Relaxed structures from a DFT study of these cases:
- a 2-atom Ir cluster on TiN(111), with a full layer of O in the places of the next N
- a single Ir adatom on TiN(111), with a full layer of O in the places of the next N
- a 3-atom Ir cluster on TiN(111), with a full layer of O in the places of the next N
- a 4-atom Ir cluster on TiN(111), with a full layer of O in the places of the next N
- a 5-atom Ir cluster on TiN(111), with a full layer of O in the places of the next N
- a 6-atom Ir cluster on TiN(111), with a full layer of O in the places of the next N

They can include metastable forms and reference structures, such as a clean host or a free molecule. Learned potentials proposed many of the starting structures, and made any amorphous part.

A slab (Ir3N36O24Ti48, net moment 1 μB), relaxed in r2SCAN+rVV10 with the first 48 atoms held:
111
Lattice="10.3475 0 0 -5.1737 8.9612 0 0 0 27.7" pbc="T T F"
O 1.725 0 2
O 6.898 0 2
O -0.862 1.494 2
O 4.311 1.494 2
O 1.725 2.987 2
O 6.898 2.987 2
O -0.862 4.481 2
O 4.311 4.481 2
O -3.449 5.974 2
O 1.725 5.974 2
O -0.862 7.468 2
O 4.311 7.468 2
Ti 3.449 0 2.95
Ti 8.623 0 2.95
Ti 0.862 1.494 2.95
Ti 6.036 1.494 2.95
Ti -1.725 2.987 2.95
Ti 3.449 2.987 2.95
Ti 0.862 4.481 2.95
Ti 6.036 4.481 2.95
Ti -1.725 5.974 2.95
Ti 3.449 5.974 2.95
Ti -4.312 7.468 2.95
Ti 0.862 7.468 2.95
N 0 0 4.17
N 5.174 0 4.17
N 2.587 1.494 4.17
N 7.761 1.494 4.17
N 0 2.987 4.17
N 5.174 2.987 4.17
N -2.587 4.481 4.17
N 2.587 4.481 4.17
N 0 5.974 4.17
N 5.174 5.974 4.17
N -2.587 7.468 4.17
N 2.587 7.468 4.17
Ti 1.725 0 5.389
Ti 6.898 0 5.389
Ti -0.862 1.494 5.389
Ti 4.311 1.494 5.389
Ti 1.725 2.987 5.389
Ti 6.898 2.987 5.389
Ti -0.862 4.481 5.389
Ti 4.311 4.481 5.389
Ti -3.449 5.974 5.389
Ti 1.725 5.974 5.389
Ti -0.862 7.468 5.389
Ti 4.311 7.468 5.389
N 3.453 0.023 6.624
N 8.622 0.01 6.596
N 0.88 1.508 6.624
N 6.015 1.499 6.606
N 3.444 2.978 6.628
N 8.6 2.985 6.598
N 0.878 4.465 6.605
N 6.016 4.465 6.597
N 3.445 5.949 6.597
N -1.716 5.979 6.596
N 0.871 7.447 6.598
N -4.293 7.5 6.595
Ti 7.727 4.504 7.745
Ti 5.195 6.011 7.72
Ti 2.624 7.451 7.745
Ti -0.007 0.029 7.794
Ti 7.72 1.483 7.793
Ti -0.048 2.999 7.796
Ti 0.011 5.934 7.793
Ti -2.559 7.476 7.794
Ti 0.034 8.926 7.795
Ti 2.597 1.509 7.896
Ti 5.133 2.969 7.899
Ti 2.591 4.436 7.899
N 4.424 1.388 9.036
N 9.469 1.497 9.041
N 1.577 3.032 9.036
N 6.845 2.983 9.042
N -0.898 4.492 9.024
N 4.36 4.565 8.966
N 1.748 5.926 9.042
N -3.442 6.002 8.998
N -0.851 7.456 9.041
N 4.332 7.488 8.998
N 1.752 8.936 9.024
N 1.731 0.011 9.063
Ti 8.507 3.023 10.172
Ti 5.996 4.538 10.223
Ti 3.518 5.969 10.222
Ti 0.951 7.386 10.172
Ti 8.569 0.036 10.307
Ti -1.666 5.945 10.306
Ti -4.275 7.531 10.27
Ti 3.52 0.024 10.399
Ti 0.848 1.567 10.398
Ti 5.879 1.576 10.532
Ti 1.012 4.387 10.533
O 2.648 1.599 10.876
O 7.713 1.48 11.203
O -2.614 4.532 11.169
O 0.012 5.926 11.202
O 5.208 6.035 11.179
O -2.579 7.422 11.188
O 2.645 7.47 11.169
O 5.13 8.945 11.188
O -0.279 3.05 11.29
O 5.218 3.205 11.298
O 2.753 4.628 11.298
O 0.193 8.75 11.29
Ti 3.392 2.887 12.092
Ir 4.408 0.759 12.725
Ir 1.041 2.703 12.725
Ir 2.866 1.977 14.2

A slab (Ir3N36O24Ti48, net moment 2.9 μB), relaxed in r2SCAN+rVV10 with the first 48 atoms held:
111
Lattice="10.3475 0 0 -5.1737 8.9612 0 0 0 27.7" pbc="T T F"
O 1.725 0 2
O 6.898 0 2
O -0.862 1.494 2
O 4.311 1.494 2
O 1.725 2.987 2
O 6.898 2.987 2
O -0.862 4.481 2
O 4.311 4.481 2
O -3.449 5.974 2
O 1.725 5.974 2
O -0.862 7.468 2
O 4.311 7.468 2
Ti 3.449 0 2.95
Ti 8.623 0 2.95
Ti 0.862 1.494 2.95
Ti 6.036 1.494 2.95
Ti -1.725 2.987 2.95
Ti 3.449 2.987 2.95
Ti 0.862 4.481 2.95
Ti 6.036 4.481 2.95
Ti -1.725 5.974 2.95
Ti 3.449 5.974 2.95
Ti -4.312 7.468 2.95
Ti 0.862 7.468 2.95
N 0 0 4.17
N 5.174 0 4.17
N 2.587 1.494 4.17
N 7.761 1.494 4.17
N 0 2.987 4.17
N 5.174 2.987 4.17
N -2.587 4.481 4.17
N 2.587 4.481 4.17
N 0 5.974 4.17
N 5.174 5.974 4.17
N -2.587 7.468 4.17
N 2.587 7.468 4.17
Ti 1.725 0 5.389
Ti 6.898 0 5.389
Ti -0.862 1.494 5.389
Ti 4.311 1.494 5.389
Ti 1.725 2.987 5.389
Ti 6.898 2.987 5.389
Ti -0.862 4.481 5.389
Ti 4.311 4.481 5.389
Ti -3.449 5.974 5.389
Ti 1.725 5.974 5.389
Ti -0.862 7.468 5.389
Ti 4.311 7.468 5.389
N 8.629 0 6.603
N 0.861 1.49 6.606
N 6.034 1.496 6.606
N -1.731 2.997 6.608
N 3.455 2.987 6.603
N 0.855 4.483 6.594
N 6.037 4.486 6.618
N -1.736 5.974 6.614
N 3.46 5.974 6.613
N 0.856 7.466 6.595
N 6.037 7.462 6.618
N -1.731 8.951 6.608
Ti 2.593 1.494 7.789
Ti 7.768 1.491 7.788
Ti -0.002 2.995 7.8
Ti 5.173 2.993 7.832
Ti 2.571 4.471 7.774
Ti -0.001 5.974 7.813
Ti 2.572 7.478 7.774
Ti -0.004 8.954 7.802
Ti 5.173 8.955 7.831
Ti 7.745 4.489 7.855
Ti 5.189 5.973 7.862
Ti -2.602 7.458 7.857
N 6.904 0.001 9.04
N 4.32 1.51 9.033
N 9.493 1.477 9.032
N 1.729 2.986 9.04
N -0.847 4.474 9.044
N 1.689 5.974 9.017
N -0.848 7.474 9.045
N 6.892 3.005 9.078
N 4.316 4.469 9.06
N 4.316 7.479 9.06
N -3.456 8.943 9.078
N 6.873 5.973 9.156
Ti 3.49 0.066 10.229
Ti -1.684 2.921 10.226
Ti -1.681 5.975 10.229
Ti 3.364 5.974 10.177
Ti 0.89 1.475 10.274
Ti 6.063 1.513 10.275
Ti 3.452 3.012 10.292
Ti 0.836 4.462 10.318
Ti 0.836 7.485 10.314
Ti 3.45 8.935 10.296
Ti 6.067 4.502 10.472
Ti -4.281 7.451 10.465
O 5.204 0.014 11.214
O 2.589 1.503 11.221
O 7.764 1.484 11.22
O 0.029 2.974 11.213
O 2.562 4.473 11.212
O 0.05 5.973 11.232
O 4.922 5.971 11.242
O 2.563 7.475 11.212
O -0.035 0.062 11.252
O 5.142 2.93 11.251
O -2.4 4.379 11.303
O -2.401 7.564 11.302
Ir 6.815 4.774 12.922
Ir -3.562 7.22 12.917
Ir 4.851 5.976 13.533

A slab (Ir3N36O24Ti48, net moment 3 μB), relaxed in RPBE with the first 48 atoms held:
111
Lattice="10.3475 0 0 -5.1737 8.9612 0 0 0 27.7" pbc="T T F"
O 1.725 0 2
O 6.898 0 2
O -0.862 1.494 2
O 4.311 1.494 2
O 1.725 2.987 2
O 6.898 2.987 2
O -0.862 4.481 2
O 4.311 4.481 2
O -3.449 5.974 2
O 1.725 5.974 2
O -0.862 7.468 2
O 4.311 7.468 2
Ti 3.449 0 2.95
Ti 8.623 0 2.95
Ti 0.862 1.494 2.95
Ti 6.036 1.494 2.95
Ti -1.725 2.987 2.95
Ti 3.449 2.987 2.95
Ti 0.862 4.481 2.95
Ti 6.036 4.481 2.95
Ti -1.725 5.974 2.95
Ti 3.449 5.974 2.95
Ti -4.312 7.468 2.95
Ti 0.862 7.468 2.95
N 0 0 4.17
N 5.174 0 4.17
N 2.587 1.494 4.17
N 7.761 1.494 4.17
N 0 2.987 4.17
N 5.174 2.987 4.17
N -2.587 4.481 4.17
N 2.587 4.481 4.17
N 0 5.974 4.17
N 5.174 5.974 4.17
N -2.587 7.468 4.17
N 2.587 7.468 4.17
Ti 1.725 0 5.389
Ti 6.898 0 5.389
Ti -0.862 1.494 5.389
Ti 4.311 1.494 5.389
Ti 1.725 2.987 5.389
Ti 6.898 2.987 5.389
Ti -0.862 4.481 5.389
Ti 4.311 4.481 5.389
Ti -3.449 5.974 5.389
Ti 1.725 5.974 5.389
Ti -0.862 7.468 5.389
Ti 4.311 7.468 5.389
N 0.862 1.494 6.639
N 6.035 1.493 6.639
N -1.729 2.994 6.638
N 3.455 2.99 6.635
N 0.857 4.483 6.628
N 6.036 4.484 6.647
N -1.736 5.974 6.647
N 3.458 5.974 6.649
N 0.857 7.465 6.629
N 6.037 7.465 6.647
N -1.729 8.955 6.637
N 3.455 8.959 6.635
Ti 2.599 1.496 7.846
Ti 7.773 1.491 7.845
Ti 2.572 4.47 7.836
Ti 2.573 7.479 7.836
Ti -0.006 2.998 7.868
Ti 5.176 2.993 7.887
Ti 7.749 4.48 7.893
Ti -0.005 5.974 7.871
Ti 5.198 5.974 7.914
Ti -2.598 7.469 7.892
Ti -0.007 8.951 7.869
Ti 5.176 8.956 7.887
N 4.315 1.508 9.106
N 9.489 1.479 9.106
N 1.728 2.99 9.114
N -0.85 4.476 9.12
N 4.319 4.474 9.138
N 1.706 5.974 9.105
N -0.851 7.473 9.12
N 4.319 7.475 9.137
N 1.728 8.959 9.114
N 6.888 3.011 9.152
N 6.873 5.973 9.217
N -3.459 8.938 9.151
Ti 3.478 0.062 10.316
Ti 0.881 1.494 10.346
Ti 6.055 1.493 10.345
Ti 8.652 2.925 10.314
Ti -1.686 5.975 10.28
Ti 3.397 5.974 10.304
Ti 3.437 2.997 10.372
Ti 0.841 4.468 10.423
Ti 0.841 7.481 10.421
Ti 3.437 8.951 10.375
Ti 6.045 4.483 10.618
Ti -4.303 7.468 10.605
O 5.193 0.004 11.343
O 2.587 1.501 11.346
O 7.761 1.486 11.346
O 0.019 2.984 11.342
O 2.569 4.476 11.332
O 5.032 5.976 11.327
O 2.568 7.473 11.333
O -0.022 0.051 11.374
O 5.152 2.937 11.375
O -2.466 4.397 11.445
O 0.033 5.974 11.355
O -2.469 7.551 11.445
Ir 6.959 4.735 13.238
Ir -3.392 7.224 13.24
Ir 5.684 5.979 14.798

A slab (Ir3N36O24Ti48, net moment 2.7 μB), relaxed in PBEsol with the first 48 atoms held:
111
Lattice="10.3475 0 0 -5.1737 8.9612 0 0 0 27.7" pbc="T T F"
O 1.725 0 2
O 6.898 0 2
O -0.862 1.494 2
O 4.311 1.494 2
O 1.725 2.987 2
O 6.898 2.987 2
O -0.862 4.481 2
O 4.311 4.481 2
O -3.449 5.974 2
O 1.725 5.974 2
O -0.862 7.468 2
O 4.311 7.468 2
Ti 3.449 0 2.95
Ti 8.623 0 2.95
Ti 0.862 1.494 2.95
Ti 6.036 1.494 2.95
Ti -1.725 2.987 2.95
Ti 3.449 2.987 2.95
Ti 0.862 4.481 2.95
Ti 6.036 4.481 2.95
Ti -1.725 5.974 2.95
Ti 3.449 5.974 2.95
Ti -4.312 7.468 2.95
Ti 0.862 7.468 2.95
N 0 0 4.17
N 5.174 0 4.17
N 2.587 1.494 4.17
N 7.761 1.494 4.17
N 0 2.987 4.17
N 5.174 2.987 4.17
N -2.587 4.481 4.17
N 2.587 4.481 4.17
N 0 5.974 4.17
N 5.174 5.974 4.17
N -2.587 7.468 4.17
N 2.587 7.468 4.17
Ti 1.725 0 5.389
Ti 6.898 0 5.389
Ti -0.862 1.494 5.389
Ti 4.311 1.494 5.389
Ti 1.725 2.987 5.389
Ti 6.898 2.987 5.389
Ti -0.862 4.481 5.389
Ti 4.311 4.481 5.389
Ti -3.449 5.974 5.389
Ti 1.725 5.974 5.389
Ti -0.862 7.468 5.389
Ti 4.311 7.468 5.389
N 0.862 1.493 6.59
N 6.034 1.494 6.59
N 3.455 2.99 6.59
N 8.617 2.995 6.591
N 0.856 4.484 6.582
N 6.037 4.485 6.603
N -1.737 5.974 6.598
N 3.46 5.974 6.601
N -4.31 7.463 6.603
N 0.856 7.465 6.583
N -1.73 8.954 6.591
N 3.455 8.958 6.589
Ti 2.592 1.496 7.767
Ti 7.766 1.489 7.764
Ti -0.003 2.992 7.781
Ti 5.178 2.991 7.804
Ti 2.571 4.473 7.757
Ti 7.751 4.484 7.821
Ti -0.01 5.974 7.791
Ti 5.189 5.973 7.831
Ti -2.595 7.464 7.821
Ti 2.572 7.476 7.758
Ti -5.17 8.958 7.802
Ti -0.005 8.956 7.784
N 6.903 0.001 9.004
N 4.319 1.512 8.996
N 9.493 1.475 8.995
N 1.729 2.987 9.004
N 6.889 3.006 9.041
N -0.852 4.476 9.01
N 4.314 4.472 9.026
N 1.703 5.974 8.993
N -0.852 7.472 9.011
N 4.314 7.478 9.025
N -3.459 8.943 9.04
N 6.876 5.971 9.112
Ti 3.491 0.062 10.176
Ti 0.888 1.491 10.227
Ti 6.062 1.498 10.226
Ti -1.684 2.926 10.175
Ti 3.45 2.999 10.238
Ti -1.678 5.976 10.18
Ti 3.38 5.973 10.199
Ti 3.447 8.949 10.24
Ti 0.838 4.467 10.257
Ti 0.837 7.481 10.257
Ti -4.301 7.463 10.432
Ti 6.054 4.493 10.458
O 4.998 5.977 11.134
O 5.198 0.011 11.171
O -0.027 0.066 11.207
O 2.588 1.503 11.174
O 7.763 1.484 11.173
O 5.149 2.929 11.206
O 0.026 2.976 11.169
O 2.567 4.473 11.162
O 0.038 5.973 11.187
O 2.567 7.475 11.163
O -2.424 4.365 11.272
O -2.436 7.572 11.268
Ir 6.863 4.791 12.904
Ir -3.524 7.251 12.906
Ir 5.402 6.008 14.271

A slab (Ir3N36O24Ti48, net moment 2.9 μB), relaxed in RPBE with the first 48 atoms held:
111
Lattice="10.3475 0 0 -5.1737 8.9612 0 0 0 27.7" pbc="T T F"
O 1.725 0 2
O 6.898 0 2
O -0.862 1.494 2
O 4.311 1.494 2
O 1.725 2.987 2
O 6.898 2.987 2
O -0.862 4.481 2
O 4.311 4.481 2
O -3.449 5.974 2
O 1.725 5.974 2
O -0.862 7.468 2
O 4.311 7.468 2
Ti 3.449 0 2.95
Ti 8.623 0 2.95
Ti 0.862 1.494 2.95
Ti 6.036 1.494 2.95
Ti -1.725 2.987 2.95
Ti 3.449 2.987 2.95
Ti 0.862 4.481 2.95
Ti 6.036 4.481 2.95
Ti -1.725 5.974 2.95
Ti 3.449 5.974 2.95
Ti -4.312 7.468 2.95
Ti 0.862 7.468 2.95
N 0 0 4.17
N 5.174 0 4.17
N 2.587 1.494 4.17
N 7.761 1.494 4.17
N 0 2.987 4.17
N 5.174 2.987 4.17
N -2.587 4.481 4.17
N 2.587 4.481 4.17
N 0 5.974 4.17
N 5.174 5.974 4.17
N -2.587 7.468 4.17
N 2.587 7.468 4.17
Ti 1.725 0 5.389
Ti 6.898 0 5.389
Ti -0.862 1.494 5.389
Ti 4.311 1.494 5.389
Ti 1.725 2.987 5.389
Ti 6.898 2.987 5.389
Ti -0.862 4.481 5.389
Ti 4.311 4.481 5.389
Ti -3.449 5.974 5.389
Ti 1.725 5.974 5.389
Ti -0.862 7.468 5.389
Ti 4.311 7.468 5.389
N 3.446 0.008 6.638
N 8.628 0.004 6.628
N 0.868 1.504 6.648
N 6.037 1.494 6.639
N -1.717 2.988 6.638
N 3.445 2.988 6.649
N 0.865 4.477 6.649
N 6.03 4.477 6.635
N -1.725 5.975 6.639
N 3.444 5.965 6.649
N -4.311 7.474 6.628
N 0.862 7.46 6.635
Ti 7.751 4.473 7.843
Ti 5.189 5.983 7.834
Ti 2.587 7.485 7.834
Ti -0.002 8.949 7.843
Ti 0.003 0.006 7.869
Ti 2.592 1.502 7.897
Ti 7.772 1.494 7.867
Ti 0.004 2.996 7.897
Ti 5.167 2.987 7.886
Ti 2.576 4.462 7.917
Ti 0.003 5.968 7.886
Ti -2.592 7.477 7.866
N 9.474 1.486 9.119
N 6.881 2.99 9.104
N 4.314 4.472 9.136
N 1.716 5.972 9.136
N 6.894 5.971 9.111
N -0.851 7.454 9.104
N 4.321 7.484 9.102
N -3.45 8.947 9.119
N 1.724 8.956 9.111
N 4.296 1.513 9.154
N 1.738 3.01 9.23
N -0.838 4.477 9.154
Ti 0.839 1.454 10.285
Ti 6.022 1.476 10.349
Ti 8.55 2.99 10.313
Ti -1.733 5.953 10.349
Ti 3.477 6.023 10.313
Ti -1.686 8.9 10.313
Ti 8.623 0.027 10.412
Ti 6.028 4.495 10.37
Ti -4.288 7.482 10.412
Ti 0.879 7.468 10.37
Ti 3.434 2.973 10.633
Ti 0.858 4.46 10.633
O 7.743 1.477 11.34
O 7.752 4.484 11.344
O 2.662 4.611 11.331
O 5.186 5.986 11.332
O -2.593 7.444 11.34
O 2.591 7.484 11.332
O 0.007 8.955 11.344
O 2.599 1.332 11.447
O -0.146 2.917 11.447
O 5.231 2.98 11.374
O -0.035 6.021 11.374
O 5.155 8.929 11.356
Ir 2.783 2.327 13.223
Ir 0.624 3.573 13.224
Ir 2.361 4.09 14.743

A slab (Ir3N36O24Ti48, net moment 2.8 μB), relaxed in PBEsol with the first 48 atoms held:
111
Lattice="10.3475 0 0 -5.1737 8.9612 0 0 0 27.7" pbc="T T F"
O 1.725 0 2
O 6.898 0 2
O -0.862 1.494 2
O 4.311 1.494 2
O 1.725 2.987 2
O 6.898 2.987 2
O -0.862 4.481 2
O 4.311 4.481 2
O -3.449 5.974 2
O 1.725 5.974 2
O -0.862 7.468 2
O 4.311 7.468 2
Ti 3.449 0 2.95
Ti 8.623 0 2.95
Ti 0.862 1.494 2.95
Ti 6.036 1.494 2.95
Ti -1.725 2.987 2.95
Ti 3.449 2.987 2.95
Ti 0.862 4.481 2.95
Ti 6.036 4.481 2.95
Ti -1.725 5.974 2.95
Ti 3.449 5.974 2.95
Ti -4.312 7.468 2.95
Ti 0.862 7.468 2.95
N 0 0 4.17
N 5.174 0 4.17
N 2.587 1.494 4.17
N 7.761 1.494 4.17
N 0 2.987 4.17
N 5.174 2.987 4.17
N -2.587 4.481 4.17
N 2.587 4.481 4.17
N 0 5.974 4.17
N 5.174 5.974 4.17
N -2.587 7.468 4.17
N 2.587 7.468 4.17
Ti 1.725 0 5.389
Ti 6.898 0 5.389
Ti -0.862 1.494 5.389
Ti 4.311 1.494 5.389
Ti 1.725 2.987 5.389
Ti 6.898 2.987 5.389
Ti -0.862 4.481 5.389
Ti 4.311 4.481 5.389
Ti -3.449 5.974 5.389
Ti 1.725 5.974 5.389
Ti -0.862 7.468 5.389
Ti 4.311 7.468 5.389
N 3.445 0.008 6.591
N 8.628 0.005 6.582
N 0.868 1.504 6.598
N 6.036 1.494 6.591
N -1.716 2.988 6.591
N 3.444 2.988 6.603
N 0.865 4.477 6.603
N 6.03 4.476 6.589
N -1.725 5.974 6.591
N 3.444 5.965 6.602
N -4.31 7.474 6.582
N 0.862 7.46 6.589
Ti 0.004 0.007 7.789
Ti 2.59 1.502 7.819
Ti 7.769 1.493 7.787
Ti 0.005 2.994 7.819
Ti 5.168 2.986 7.804
Ti 2.578 4.465 7.831
Ti 7.752 4.474 7.766
Ti 0.002 5.969 7.804
Ti 5.189 5.982 7.758
Ti -2.592 7.475 7.787
Ti 2.586 7.485 7.758
Ti -0.001 8.951 7.766
N 4.298 1.511 9.041
N 9.475 1.486 9.011
N 6.877 2.99 8.996
N -0.841 4.478 9.041
N 4.318 4.474 9.025
N 1.716 5.976 9.025
N 6.895 5.971 9.004
N -0.85 7.451 8.996
N 4.323 7.488 8.993
N -3.45 8.949 9.011
N 1.723 8.957 9.004
N 1.736 3.007 9.111
Ti 0.838 1.453 10.167
Ti 6.02 1.477 10.219
Ti 8.544 2.988 10.178
Ti 6.027 4.494 10.238
Ti -1.731 5.952 10.219
Ti 3.483 6.034 10.191
Ti 0.878 7.466 10.237
Ti -1.685 8.893 10.178
Ti 8.624 0.031 10.267
Ti -4.286 7.484 10.266
Ti 3.435 2.979 10.454
Ti 0.863 4.464 10.454
O 2.672 4.628 11.135
O 7.741 1.477 11.171
O 5.235 2.978 11.206
O 7.751 4.483 11.176
O -0.039 6.023 11.206
O 5.189 5.99 11.163
O -2.591 7.443 11.171
O 2.593 7.489 11.163
O 5.155 8.929 11.189
O 0.007 8.954 11.176
O 2.604 1.311 11.266
O -0.167 2.911 11.267
Ir 2.814 2.413 12.915
Ir 0.682 3.644 12.916
Ir 2.458 4.257 14.305

A slab (Ir4N36O24Ti48, net moment 1.2 μB), relaxed in r2SCAN+rVV10 with the first 48 atoms held:
112
Lattice="10.3475 0 0 -5.1737 8.9612 0 0 0 27.7" pbc="T T F"
O 1.725 0 2
O 6.898 0 2
O -0.862 1.494 2
O 4.311 1.494 2
O 1.725 2.987 2
O 6.898 2.987 2
O -0.862 4.481 2
O 4.311 4.481 2
O -3.449 5.974 2
O 1.725 5.974 2
O -0.862 7.468 2
O 4.311 7.468 2
Ti 3.449 0 2.95
Ti 8.623 0 2.95
Ti 0.862 1.494 2.95
Ti 6.036 1.494 2.95
Ti -1.725 2.987 2.95
Ti 3.449 2.987 2.95
Ti 0.862 4.481 2.95
Ti 6.036 4.481 2.95
Ti -1.725 5.974 2.95
Ti 3.449 5.974 2.95
Ti -4.312 7.468 2.95
Ti 0.862 7.468 2.95
N 0 0 4.17
N 5.174 0 4.17
N 2.587 1.494 4.17
N 7.761 1.494 4.17
N 0 2.987 4.17
N 5.174 2.987 4.17
N -2.587 4.481 4.17
N 2.587 4.481 4.17
N 0 5.974 4.17
N 5.174 5.974 4.17
N -2.587 7.468 4.17
N 2.587 7.468 4.17
Ti 1.725 0 5.389
Ti 6.898 0 5.389
Ti -0.862 1.494 5.389
Ti 4.311 1.494 5.389
Ti 1.725 2.987 5.389
Ti 6.898 2.987 5.389
Ti -0.862 4.481 5.389
Ti 4.311 4.481 5.389
Ti -3.449 5.974 5.389
Ti 1.725 5.974 5.389
Ti -0.862 7.468 5.389
Ti 4.311 7.468 5.389
N 3.451 0.011 6.596
N 8.624 0.003 6.612
N 0.851 1.491 6.612
N 6.044 1.508 6.619
N 3.452 2.984 6.617
N 8.616 2.986 6.62
N 0.858 4.475 6.599
N 6.038 4.475 6.621
N -1.726 5.972 6.611
N 3.457 5.965 6.611
N 0.879 7.479 6.594
N 6.033 7.458 6.606
Ti 2.571 1.482 7.811
Ti 7.776 1.488 7.84
Ti -0.002 2.994 7.827
Ti 2.567 4.472 7.804
Ti 7.758 4.481 7.846
Ti 0.033 5.99 7.769
Ti -2.592 7.493 7.784
Ti 2.602 7.455 7.812
Ti 5.172 8.932 7.825
Ti 0 8.955 7.791
Ti 5.175 2.994 7.854
Ti 5.183 5.964 7.852
N 4.305 1.485 9.04
N -0.831 4.49 9.002
N 1.71 5.968 9.042
N -0.831 7.519 8.986
N 1.729 8.952 9.049
N 1.723 0.001 9.051
N 9.454 1.499 9.093
N 1.708 2.985 9.05
N 6.904 2.986 9.117
N 4.336 4.469 9.099
N 6.876 5.968 9.064
N 4.307 7.457 9.059
Ti -1.671 6.089 10.111
Ti -4.293 7.487 10.247
Ti 3.44 0.052 10.294
Ti 0.82 1.503 10.295
Ti 6.022 1.463 10.322
Ti 3.36 3.008 10.264
Ti 0.814 4.503 10.293
Ti 3.436 5.956 10.255
Ti 0.888 7.478 10.298
Ti 3.476 8.897 10.306
Ti 8.521 2.896 10.491
Ti 6.055 4.453 10.526
O -2.363 4.628 11.067
O 2.553 1.48 11.22
O -0.027 2.996 11.236
O 2.548 4.471 11.225
O 2.562 7.439 11.23
O -0.028 8.905 11.224
O -5.169 8.953 11.234
O 4.995 2.847 11.295
O 0.008 6.004 11.26
O -2.54 7.494 11.292
O 7.783 1.283 11.395
O 5.076 6.055 11.361
Ir 6.697 2.835 12.44
Ir -2.096 5.885 12.758
Ir 5.979 5.124 13.025
Ir 7.903 3.965 14.199

A slab (Ir4N36O24Ti48, net moment 2.2 μB), relaxed in r2SCAN+rVV10 with the first 48 atoms held:
112
Lattice="10.3475 0 0 -5.1737 8.9612 0 0 0 27.7" pbc="T T F"
O 1.725 0 2
O 6.898 0 2
O -0.862 1.494 2
O 4.311 1.494 2
O 1.725 2.987 2
O 6.898 2.987 2
O -0.862 4.481 2
O 4.311 4.481 2
O -3.449 5.974 2
O 1.725 5.974 2
O -0.862 7.468 2
O 4.311 7.468 2
Ti 3.449 0 2.95
Ti 8.623 0 2.95
Ti 0.862 1.494 2.95
Ti 6.036 1.494 2.95
Ti -1.725 2.987 2.95
Ti 3.449 2.987 2.95
Ti 0.862 4.481 2.95
Ti 6.036 4.481 2.95
Ti -1.725 5.974 2.95
Ti 3.449 5.974 2.95
Ti -4.312 7.468 2.95
Ti 0.862 7.468 2.95
N 0 0 4.17
N 5.174 0 4.17
N 2.587 1.494 4.17
N 7.761 1.494 4.17
N 0 2.987 4.17
N 5.174 2.987 4.17
N -2.587 4.481 4.17
N 2.587 4.481 4.17
N 0 5.974 4.17
N 5.174 5.974 4.17
N -2.587 7.468 4.17
N 2.587 7.468 4.17
Ti 1.725 0 5.389
Ti 6.898 0 5.389
Ti -0.862 1.494 5.389
Ti 4.311 1.494 5.389
Ti 1.725 2.987 5.389
Ti 6.898 2.987 5.389
Ti -0.862 4.481 5.389
Ti 4.311 4.481 5.389
Ti -3.449 5.974 5.389
Ti 1.725 5.974 5.389
Ti -0.862 7.468 5.389
Ti 4.311 7.468 5.389
N 3.451 0 6.603
N 8.626 -0.001 6.603
N 0.867 1.494 6.607
N 6.04 1.492 6.611
N -1.723 2.985 6.611
N 3.456 2.987 6.607
N 0.855 4.478 6.6
N 6.036 4.477 6.611
N -1.735 5.972 6.609
N 3.449 5.976 6.612
N -4.311 7.466 6.612
N 0.856 7.472 6.601
Ti 5.164 0.001 7.834
Ti 10.344 0.005 7.81
Ti 2.599 1.494 7.812
Ti 7.77 1.481 7.823
Ti 0.008 2.979 7.827
Ti 5.18 2.982 7.827
Ti 2.575 4.467 7.784
Ti 7.754 4.473 7.825
Ti -0.004 5.973 7.803
Ti 5.181 5.964 7.819
Ti -2.584 7.476 7.81
Ti 2.573 7.484 7.792
N -0.852 4.477 9.047
N 4.313 4.459 9.046
N 1.702 5.97 9.032
N 4.305 7.485 9.036
N 4.317 1.502 9.054
N 9.49 1.482 9.065
N 1.72 2.988 9.05
N 6.887 3.001 9.084
N 6.893 5.963 9.072
N -0.857 7.473 9.051
N -3.452 8.957 9.058
N 1.734 8.955 9.059
Ti 3.404 2.969 10.247
Ti -1.699 5.985 10.231
Ti 3.383 5.968 10.229
Ti 3.478 0.042 10.28
Ti 8.635 0.003 10.31
Ti 0.862 1.491 10.286
Ti 6.059 1.468 10.258
Ti 8.626 2.97 10.279
Ti 0.839 4.478 10.327
Ti -4.295 7.449 10.318
Ti 0.858 7.488 10.302
Ti 6.051 4.468 10.426
O 5.05 5.966 11.068
O 2.582 1.486 11.238
O 7.781 1.49 11.241
O 0.011 2.992 11.235
O -2.515 4.478 11.217
O 2.568 4.494 11.211
O 0.015 5.973 11.232
O 2.589 7.451 11.225
O 0.007 8.952 11.239
O -2.515 7.531 11.295
O -5.137 8.96 11.331
O 5.141 2.912 11.381
Ir -3.965 7.478 12.855
Ir 5.518 4.086 13.006
Ir 7.126 5.505 14.01
Ir 4.769 6.153 14.011
